Relaxed crystal structures

La4RhO7 (C2/m), relaxed in r2SCAN:
{"group": "C2/m", "cell": {"a": 13.571, "b": 3.972, "c": 9.44, "beta": 133.15}, "sites": [["La", "4i", 0.2504, 0, 0.841], ["La", "4i", 0.4162, 0, 0.6142], ["Rh", "2a", 0, 0, 0], ["O", "2b", 0, 0.5, 0], ["O", "4i", 0.0896, 0, 0.8932], ["O", "4i", 0.2047, 0, 0.5564], ["O", "4i", 0.3717, 0, 0.3081]]}

Sm4PdO7 (P-1), relaxed in r2SCAN:
{"group": "P-1", "cell": {"a": 6.862, "b": 7.203, "c": 7.853, "alpha": 69.07, "beta": 71.71, "gamma": 84.2}, "sites": [["Sm", "2i", 0.2094, 0.6034, 0.2682], ["Sm", "2i", 0.2089, 0.6252, 0.7857], ["Sm", "2i", 0.3334, 0.1724, 0.6211], ["Sm", "2i", 0.3644, 0.1418, 0.1454], ["Pd", "1a", 0, 0, 0], ["Pd", "1b", 0, 0, 0.5], ["O", "2i", 0.0532, 0.9311, 0.2585], ["O", "2i", 0.1522, 0.4133, 0.0967], ["O", "2i", 0.1565, 0.4608, 0.5994], ["O", "2i", 0.2616, 0.8569, 0.9159], ["O", "2i", 0.2964, 0.9271, 0.4935], ["O", "2i", 0.4383, 0.3417, 0.2978], ["O", "2i", 0.4916, 0.2101, 0.8246]]}
